Relaxed surfaces of Co5Ga4Ge (R-3m)

Miller indices refer to the conventional cell with roughly a = 4.0 Å, c = 24.8 Å. A slab's termination, or an adsorbate's site, needn't be the most stable one. Unless it was free, the lattice is the bulk crystal's, which may come from another functional.

A (11-20) slab (50 Co, 40 Ga and 10 Ge atoms), relaxed in RPBE:
100
Lattice="7.0887 0 0 -1.9643 16.8432 0 0 0 22.3423" pbc="T T F"
Ga 4.732 1.711 6.788
Ga 4.918 6.711 6.788
Ga 0.206 10.133 6.788
Ga 0.392 15.132 6.788
Ge 0 0 6.909
Ga 2.433 3.374 6.859
Ga 0.129 5.048 6.859
Ge 2.562 8.422 6.909
Ga 4.995 11.796 6.859
Ga 2.691 13.469 6.859
Co 0.049 2.477 7.116
Co 4.825 4.211 7.112
Co 2.514 5.945 7.116
Co 2.611 10.898 7.116
Co 0.299 12.632 7.112
Co 5.076 14.366 7.116
Co 2.361 0.808 7.162
Co 0.201 7.614 7.162
Co 4.923 9.229 7.162
Co 2.764 16.035 7.162
Ge 3.544 0 9.081
Ga 1.217 1.731 9.101
Co 3.604 2.491 9.15
Ga 5.982 3.366 9.078
Ga 3.669 5.056 9.078
Co 6.047 5.931 9.15
Ga 1.345 6.691 9.101
Ge -0.982 8.422 9.081
Ga 3.779 10.152 9.101
Co -0.923 10.912 9.15
Ga 1.456 11.787 9.078
Ga -0.858 13.477 9.078
Co 1.521 14.352 9.15
Ga 3.907 15.113 9.101
Co 5.929 0.799 9.18
Co 1.281 4.211 9.151
Co 3.721 7.623 9.18
Co 1.403 9.221 9.18
Co 3.843 12.632 9.151
Co -0.805 16.044 9.18
Ge 0 0 11.171
Co 2.393 0.796 11.171
Ga 4.765 1.734 11.171
Co 0.058 2.495 11.171
Ga 2.446 3.372 11.171
Co 4.825 4.211 11.171
Ga 0.117 5.05 11.171
Co 2.504 5.926 11.171
Ga 4.886 6.687 11.171
Co 0.17 7.625 11.171
Ge 2.562 8.422 11.171
Co 4.955 9.218 11.171
Ga 0.238 10.156 11.171
Co 2.62 10.917 11.171
Ga 5.008 11.793 11.171
Co 0.299 12.632 11.171
Ga 2.679 13.472 11.171
Co 5.066 14.348 11.171
Ga 0.36 15.109 11.171
Co 2.732 16.047 11.171
Co 5.929 0.799 13.163
Ga 1.217 1.731 13.241
Co 3.604 2.491 13.192
Co 1.281 4.211 13.191
Co 6.047 5.931 13.192
Ga 1.345 6.691 13.241
Co 3.721 7.623 13.163
Co 1.403 9.221 13.163
Ga 3.779 10.152 13.241
Co -0.923 10.912 13.192
Co 3.843 12.632 13.191
Co 1.521 14.352 13.192
Ga 3.907 15.113 13.241
Co -0.805 16.044 13.163
Ge 3.544 0 13.262
Ga 5.982 3.366 13.264
Ga 3.669 5.056 13.264
Ge -0.982 8.422 13.262
Ga 1.456 11.787 13.264
Ga -0.858 13.477 13.264
Co 2.361 0.808 15.18
Co 0.049 2.477 15.227
Co 4.825 4.211 15.23
Co 2.514 5.945 15.227
Co 0.201 7.614 15.18
Co 4.923 9.229 15.18
Co 2.611 10.898 15.227
Co 0.299 12.632 15.23
Co 5.076 14.366 15.227
Co 2.764 16.035 15.18
Ge 0 0 15.433
Ge 2.562 8.422 15.433
Ga 2.433 3.374 15.483
Ga 0.129 5.048 15.483
Ga 4.995 11.796 15.483
Ga 2.691 13.469 15.483
Ga 4.732 1.711 15.554
Ga 4.918 6.711 15.554
Ga 0.206 10.133 15.554
Ga 0.392 15.132 15.554

A (11-20) slab with H added as an adsorbate (50 Co, 40 Ga, 10 Ge and 1 H atoms), relaxed in RPBE with the first 60 atoms held:
101
Lattice="7.0887 0 0 -1.9643 16.8432 0 0 0 22.3423" pbc="T T F"
Ga 4.732 1.711 5.538
Ga 4.918 6.711 5.538
Ga 0.206 10.133 5.538
Ga 0.392 15.132 5.538
Ga 2.433 3.374 5.609
Ga 0.129 5.048 5.609
Ga 4.995 11.796 5.609
Ga 2.691 13.469 5.609
Ge 0 0 5.659
Ge 2.562 8.422 5.659
Co 2.361 0.808 5.912
Co 0.049 2.477 5.866
Co 4.825 4.211 5.862
Co 2.514 5.945 5.866
Co 0.201 7.614 5.912
Co 4.923 9.229 5.912
Co 2.611 10.898 5.866
Co 0.299 12.632 5.862
Co 5.076 14.366 5.866
Co 2.764 16.035 5.912
Ge 3.544 0 7.831
Ga 5.982 3.366 7.828
Ga 3.669 5.056 7.828
Ge -0.982 8.422 7.831
Ga 1.456 11.787 7.828
Ga -0.858 13.477 7.828
Co 5.929 0.799 7.93
Ga 1.217 1.731 7.851
Co 3.604 2.491 7.9
Co 1.281 4.211 7.901
Co 6.047 5.931 7.9
Ga 1.345 6.691 7.851
Co 3.721 7.623 7.93
Co 1.403 9.221 7.93
Ga 3.779 10.152 7.851
Co -0.923 10.912 7.9
Co 3.843 12.632 7.901
Co 1.521 14.352 7.9
Ga 3.907 15.113 7.851
Co -0.805 16.044 7.93
Ge 0 0 9.921
Co 2.393 0.796 9.921
Ga 4.765 1.734 9.921
Co 0.058 2.495 9.921
Ga 2.446 3.372 9.921
Co 4.825 4.211 9.921
Ga 0.117 5.05 9.921
Co 2.504 5.926 9.921
Ga 4.886 6.687 9.921
Co 0.17 7.625 9.921
Ge 2.562 8.422 9.921
Co 4.955 9.218 9.921
Ga 0.238 10.156 9.921
Co 2.62 10.917 9.921
Ga 5.008 11.793 9.921
Co 0.299 12.632 9.921
Ga 2.679 13.472 9.921
Co 5.066 14.348 9.921
Ga 0.36 15.109 9.921
Co 2.732 16.047 9.921
Co 5.919 0.8 11.921
Co 3.598 2.486 11.949
Co 6.058 5.929 11.948
Co 3.731 7.619 11.914
Co 1.406 9.225 11.912
Co -0.923 10.912 11.942
Co 3.842 12.631 11.941
Co 1.517 14.348 11.942
Co -0.814 16.048 11.913
Ga 1.2 1.742 11.998
Ga 5.982 3.365 11.987
Co 1.285 4.218 11.95
Ga 3.687 5.045 12.021
Ga 1.363 6.703 11.981
Ge -0.98 8.423 12.007
Ga 3.782 10.151 11.991
Ga 1.455 11.787 12.013
Ga -0.862 13.478 12.012
Ga 3.904 15.111 11.986
Ge 1.561 16.834 12.006
Co 2.316 0.814 13.927
Co 0.213 7.627 13.92
Co 4.928 9.224 13.93
Co 2.748 16.015 13.92
Co -0.024 2.507 13.999
Co 4.89 4.154 14.001
Co 2.55 5.94 13.971
Co 2.612 10.9 13.975
Co 0.293 12.629 13.977
Co 5.066 14.367 13.973
Ge 7.062 0.004 14.197
Ga 4.675 1.648 14.248
Ga 2.433 3.375 14.249
Ga 0.187 5.119 14.171
Ge 2.571 8.424 14.175
Ga 4.993 11.794 14.231
Ga 2.684 13.462 14.233
Ga 4.94 6.697 14.315
Ga 0.208 10.137 14.304
Ga 0.378 15.128 14.296
H 6.095 3.493 14.99

A (11-20) slab with H added as an adsorbate (50 Co, 40 Ga, 10 Ge and 1 H atoms, net moment 0.8 μB), relaxed in RPBE with the first 60 atoms held:
101
Lattice="7.0887 0 0 -1.9643 16.8432 0 0 0 22.3423" pbc="T T F"
Ga 4.732 1.711 5.538
Ga 4.918 6.711 5.538
Ga 0.206 10.133 5.538
Ga 0.392 15.132 5.538
Ga 2.433 3.374 5.609
Ga 0.129 5.048 5.609
Ga 4.995 11.796 5.609
Ga 2.691 13.469 5.609
Ge 0 0 5.659
Ge 2.562 8.422 5.659
Co 2.361 0.808 5.912
Co 0.049 2.477 5.866
Co 4.825 4.211 5.862
Co 2.514 5.945 5.866
Co 0.201 7.614 5.912
Co 4.923 9.229 5.912
Co 2.611 10.898 5.866
Co 0.299 12.632 5.862
Co 5.076 14.366 5.866
Co 2.764 16.035 5.912
Ge 3.544 0 7.831
Ga 5.982 3.366 7.828
Ga 3.669 5.056 7.828
Ge -0.982 8.422 7.831
Ga 1.456 11.787 7.828
Ga -0.858 13.477 7.828
Co 5.929 0.799 7.93
Ga 1.217 1.731 7.851
Co 3.604 2.491 7.9
Co 1.281 4.211 7.901
Co 6.047 5.931 7.9
Ga 1.345 6.691 7.851
Co 3.721 7.623 7.93
Co 1.403 9.221 7.93
Ga 3.779 10.152 7.851
Co -0.923 10.912 7.9
Co 3.843 12.632 7.901
Co 1.521 14.352 7.9
Ga 3.907 15.113 7.851
Co -0.805 16.044 7.93
Ge 0 0 9.921
Co 2.393 0.796 9.921
Ga 4.765 1.734 9.921
Co 0.058 2.495 9.921
Ga 2.446 3.372 9.921
Co 4.825 4.211 9.921
Ga 0.117 5.05 9.921
Co 2.504 5.926 9.921
Ga 4.886 6.687 9.921
Co 0.17 7.625 9.921
Ge 2.562 8.422 9.921
Co 4.955 9.218 9.921
Ga 0.238 10.156 9.921
Co 2.62 10.917 9.921
Ga 5.008 11.793 9.921
Co 0.299 12.632 9.921
Ga 2.679 13.472 9.921
Co 5.066 14.348 9.921
Ga 0.36 15.109 9.921
Co 2.732 16.047 9.921
Co 5.932 0.8 11.91
Co 3.619 2.512 11.948
Co 1.279 4.209 11.942
Co 6.029 5.907 11.947
Co 3.715 7.618 11.91
Co 1.4 9.222 11.912
Co -0.927 10.909 11.943
Co 3.842 12.63 11.94
Co 1.522 14.352 11.943
Co -0.805 16.04 11.912
Ga 1.228 1.725 11.982
Ga 5.993 3.356 12.013
Ga 3.654 5.062 12.013
Ga 1.332 6.693 11.982
Ge 6.098 8.42 12.007
Ga 3.775 10.15 11.993
Ga 1.453 11.786 12.013
Ga -0.858 13.475 12.013
Ga 3.909 15.11 11.992
Ge 1.586 16.841 12.007
Co 2.374 0.806 13.915
Co 0.184 7.609 13.915
Co 4.91 9.218 13.933
Co 2.771 16.039 13.931
Co 0.072 2.46 13.965
Co 4.819 4.205 14.014
Co 2.485 5.955 13.965
Co 2.601 10.896 13.978
Co 0.297 12.629 13.979
Co 5.08 14.362 13.976
Ga 2.44 3.362 14.218
Ga 0.114 5.053 14.219
Ge 2.543 8.422 14.184
Ga 4.991 11.788 14.23
Ga 2.691 13.47 14.23
Ge -1.949 16.835 14.181
Ga 4.731 1.714 14.287
Ga 4.916 6.699 14.288
Ga 0.196 10.125 14.304
Ga 0.397 15.133 14.304
H 4.808 4.21 15.513

A (11-20) slab with Cl added as an adsorbate (1 Cl, 50 Co, 40 Ga and 10 Ge atoms, net moment 0.2 μB), relaxed in RPBE with the first 60 atoms held:
101
Lattice="7.0887 0 0 -1.9643 16.8432 0 0 0 22.3423" pbc="T T F"
Ga 4.732 1.711 5.538
Ga 4.918 6.711 5.538
Ga 0.206 10.133 5.538
Ga 0.392 15.132 5.538
Ga 2.433 3.374 5.609
Ga 0.129 5.048 5.609
Ga 4.995 11.796 5.609
Ga 2.691 13.469 5.609
Ge 0 0 5.659
Ge 2.562 8.422 5.659
Co 2.361 0.808 5.912
Co 0.049 2.477 5.866
Co 4.825 4.211 5.862
Co 2.514 5.945 5.866
Co 0.201 7.614 5.912
Co 4.923 9.229 5.912
Co 2.611 10.898 5.866
Co 0.299 12.632 5.862
Co 5.076 14.366 5.866
Co 2.764 16.035 5.912
Ge 3.544 0 7.831
Ga 5.982 3.366 7.828
Ga 3.669 5.056 7.828
Ge -0.982 8.422 7.831
Ga 1.456 11.787 7.828
Ga -0.858 13.477 7.828
Co 5.929 0.799 7.93
Ga 1.217 1.731 7.851
Co 3.604 2.491 7.9
Co 1.281 4.211 7.901
Co 6.047 5.931 7.9
Ga 1.345 6.691 7.851
Co 3.721 7.623 7.93
Co 1.403 9.221 7.93
Ga 3.779 10.152 7.851
Co -0.923 10.912 7.9
Co 3.843 12.632 7.901
Co 1.521 14.352 7.9
Ga 3.907 15.113 7.851
Co -0.805 16.044 7.93
Ge 0 0 9.921
Co 2.393 0.796 9.921
Ga 4.765 1.734 9.921
Co 0.058 2.495 9.921
Ga 2.446 3.372 9.921
Co 4.825 4.211 9.921
Ga 0.117 5.05 9.921
Co 2.504 5.926 9.921
Ga 4.886 6.687 9.921
Co 0.17 7.625 9.921
Ge 2.562 8.422 9.921
Co 4.955 9.218 9.921
Ga 0.238 10.156 9.921
Co 2.62 10.917 9.921
Ga 5.008 11.793 9.921
Co 0.299 12.632 9.921
Ga 2.679 13.472 9.921
Co 5.066 14.348 9.921
Ga 0.36 15.109 9.921
Co 2.732 16.047 9.921
Co 5.944 0.801 11.906
Co 3.613 2.507 11.939
Co 1.285 4.218 11.94
Co 6.052 5.93 11.939
Co 3.716 7.612 11.911
Co 1.386 9.226 11.911
Co -0.797 16.04 11.927
Ge 3.568 0.026 11.996
Ga 1.222 1.742 11.978
Ga 5.988 3.369 12.008
Ga 3.673 5.058 12.011
Ga 1.347 6.691 11.989
Ge -0.98 8.407 11.996
Ga 3.754 10.121 11.965
Co -0.938 10.919 11.957
Ga 1.43 11.799 12.028
Co 3.845 12.619 11.966
Ga -0.862 13.479 12.009
Co 1.529 14.349 11.95
Ga 3.933 15.1 12.015
Co 2.394 0.887 13.91
Co 0.208 7.605 13.929
Co 4.925 9.183 13.898
Co 2.824 16.084 13.919
Co 0.072 2.506 13.967
Co 4.842 4.228 13.971
Co 2.521 5.948 13.975
Co 2.572 10.875 13.953
Co 0.281 12.755 14.023
Co 5.209 14.446 14.031
Ga 4.896 11.636 14.131
Ge 0.046 0.058 14.196
Ga 2.452 3.407 14.239
Ga 0.139 5.057 14.236
Ge 2.57 8.411 14.188
Ga 2.706 13.488 14.19
Ga 0.502 15.281 14.187
Ga 4.76 1.748 14.305
Ga 4.926 6.701 14.315
Ga 0.195 10.127 14.256
Cl -1.108 13.183 15.92

A (11-20) slab with Cl added as an adsorbate (1 Cl, 50 Co, 40 Ga and 10 Ge atoms, net moment 0.6 μB), relaxed in RPBE with the first 60 atoms held:
101
Lattice="7.0887 0 0 -1.9643 16.8432 0 0 0 22.3423" pbc="T T F"
Ga 4.732 1.711 5.538
Ga 4.918 6.711 5.538
Ga 0.206 10.133 5.538
Ga 0.392 15.132 5.538
Ga 2.433 3.374 5.609
Ga 0.129 5.048 5.609
Ga 4.995 11.796 5.609
Ga 2.691 13.469 5.609
Ge 0 0 5.659
Ge 2.562 8.422 5.659
Co 2.361 0.808 5.912
Co 0.049 2.477 5.866
Co 4.825 4.211 5.862
Co 2.514 5.945 5.866
Co 0.201 7.614 5.912
Co 4.923 9.229 5.912
Co 2.611 10.898 5.866
Co 0.299 12.632 5.862
Co 5.076 14.366 5.866
Co 2.764 16.035 5.912
Ge 3.544 0 7.831
Ga 5.982 3.366 7.828
Ga 3.669 5.056 7.828
Ge -0.982 8.422 7.831
Ga 1.456 11.787 7.828
Ga -0.858 13.477 7.828
Co 5.929 0.799 7.93
Ga 1.217 1.731 7.851
Co 3.604 2.491 7.9
Co 1.281 4.211 7.901
Co 6.047 5.931 7.9
Ga 1.345 6.691 7.851
Co 3.721 7.623 7.93
Co 1.403 9.221 7.93
Ga 3.779 10.152 7.851
Co -0.923 10.912 7.9
Co 3.843 12.632 7.901
Co 1.521 14.352 7.9
Ga 3.907 15.113 7.851
Co -0.805 16.044 7.93
Ge 0 0 9.921
Co 2.393 0.796 9.921
Ga 4.765 1.734 9.921
Co 0.058 2.495 9.921
Ga 2.446 3.372 9.921
Co 4.825 4.211 9.921
Ga 0.117 5.05 9.921
Co 2.504 5.926 9.921
Ga 4.886 6.687 9.921
Co 0.17 7.625 9.921
Ge 2.562 8.422 9.921
Co 4.955 9.218 9.921
Ga 0.238 10.156 9.921
Co 2.62 10.917 9.921
Ga 5.008 11.793 9.921
Co 0.299 12.632 9.921
Ga 2.679 13.472 9.921
Co 5.066 14.348 9.921
Ga 0.36 15.109 9.921
Co 2.732 16.047 9.921
Co 5.926 0.793 11.911
Co 3.595 2.475 11.941
Co 1.269 4.208 11.94
Co 6.046 5.935 11.945
Co 3.712 7.625 11.927
Co 1.394 9.22 11.941
Co 3.856 12.626 11.939
Co 1.521 14.361 11.943
Co -0.808 16.048 11.907
Ga 1.212 1.728 11.987
Ga 5.979 3.353 11.998
Ga 3.651 5.03 12
Ga 1.328 6.692 12.008
Ge -0.98 8.417 11.999
Ga 3.801 10.141 12.003
Co -0.901 10.896 11.974
Ga 1.48 11.818 11.99
Ga -0.862 13.492 11.992
Ga 3.904 15.112 11.985
Ge 1.577 16.841 12.01
Co 2.349 0.796 13.927
Co 0.294 12.703 13.94
Co 2.76 16.03 13.928
Co 0.027 2.454 13.966
Co 4.799 4.123 13.951
Co 2.454 5.883 13.978
Co 0.105 7.572 13.974
Co 4.911 9.074 13.974
Co 2.666 10.936 13.95
Co 5.079 14.388 13.967
Ga 2.409 3.334 14.235
Ga 0.08 4.995 14.244
Ga 4.818 6.552 14.186
Ge 2.54 8.394 14.152
Ga 0.332 10.295 14.199
Ga 5.018 11.83 14.195
Ga 2.693 13.484 14.234
Ge 5.116 16.841 14.182
Ga 4.718 1.673 14.323
Ga 0.391 15.154 14.321
Cl -0.777 8.783 15.913

A (11-20) slab with Cl added as an adsorbate (1 Cl, 50 Co, 40 Ga and 10 Ge atoms, net moment 0.4 μB), relaxed in RPBE with the first 60 atoms held:
101
Lattice="7.0887 0 0 -1.9643 16.8432 0 0 0 22.3423" pbc="T T F"
Ga 4.732 1.711 5.538
Ga 4.918 6.711 5.538
Ga 0.206 10.133 5.538
Ga 0.392 15.132 5.538
Ga 2.433 3.374 5.609
Ga 0.129 5.048 5.609
Ga 4.995 11.796 5.609
Ga 2.691 13.469 5.609
Ge 0 0 5.659
Ge 2.562 8.422 5.659
Co 2.361 0.808 5.912
Co 0.049 2.477 5.866
Co 4.825 4.211 5.862
Co 2.514 5.945 5.866
Co 0.201 7.614 5.912
Co 4.923 9.229 5.912
Co 2.611 10.898 5.866
Co 0.299 12.632 5.862
Co 5.076 14.366 5.866
Co 2.764 16.035 5.912
Ge 3.544 0 7.831
Ga 5.982 3.366 7.828
Ga 3.669 5.056 7.828
Ge -0.982 8.422 7.831
Ga 1.456 11.787 7.828
Ga -0.858 13.477 7.828
Co 5.929 0.799 7.93
Ga 1.217 1.731 7.851
Co 3.604 2.491 7.9
Co 1.281 4.211 7.901
Co 6.047 5.931 7.9
Ga 1.345 6.691 7.851
Co 3.721 7.623 7.93
Co 1.403 9.221 7.93
Ga 3.779 10.152 7.851
Co -0.923 10.912 7.9
Co 3.843 12.632 7.901
Co 1.521 14.352 7.9
Ga 3.907 15.113 7.851
Co -0.805 16.044 7.93
Ge 0 0 9.921
Co 2.393 0.796 9.921
Ga 4.765 1.734 9.921
Co 0.058 2.495 9.921
Ga 2.446 3.372 9.921
Co 4.825 4.211 9.921
Ga 0.117 5.05 9.921
Co 2.504 5.926 9.921
Ga 4.886 6.687 9.921
Co 0.17 7.625 9.921
Ge 2.562 8.422 9.921
Co 4.955 9.218 9.921
Ga 0.238 10.156 9.921
Co 2.62 10.917 9.921
Ga 5.008 11.793 9.921
Co 0.299 12.632 9.921
Ga 2.679 13.472 9.921
Co 5.066 14.348 9.921
Ga 0.36 15.109 9.921
Co 2.732 16.047 9.921
Co 5.92 0.81 11.928
Co 1.286 4.209 11.948
Co 3.734 7.625 11.91
Co 1.411 9.232 11.907
Co -0.921 10.918 11.94
Co 3.845 12.631 11.939
Co 1.52 14.343 11.943
Co -0.818 16.051 11.912
Ga 1.192 1.742 12.011
Co 3.602 2.481 11.957
Ga 5.98 3.371 12.008
Ga 3.685 5.047 12.035
Co 6.045 5.928 11.952
Ga 1.36 6.71 11.974
Ge -0.98 8.434 12.002
Ga 3.783 10.155 11.988
Ga 1.457 11.788 12.011
Ga -0.857 13.477 12.009
Ga 3.909 15.105 11.979
Ge 1.557 16.813 11.989
Co 2.322 0.787 13.914
Co 0.221 7.673 13.91
Co 4.937 9.249 13.927
Co 2.764 15.994 13.905
Co 0.021 2.581 14.029
Co 4.934 4.235 14.035
Co 2.556 5.995 13.961
Co 2.619 10.913 13.972
Co 0.3 12.635 13.975
Co 5.078 14.352 13.97
Ga 0.218 5.188 14.133
Ga 4.637 1.586 14.18
Ga 2.445 3.401 14.203
Ge 2.578 8.452 14.182
Ga 5 11.8 14.235
Ga 2.693 13.46 14.24
Ge 5.111 16.831 14.156
Ga 4.954 6.749 14.315
Ga 0.215 10.157 14.312
Ga 0.394 15.119 14.306
Cl 5.792 3.108 15.972
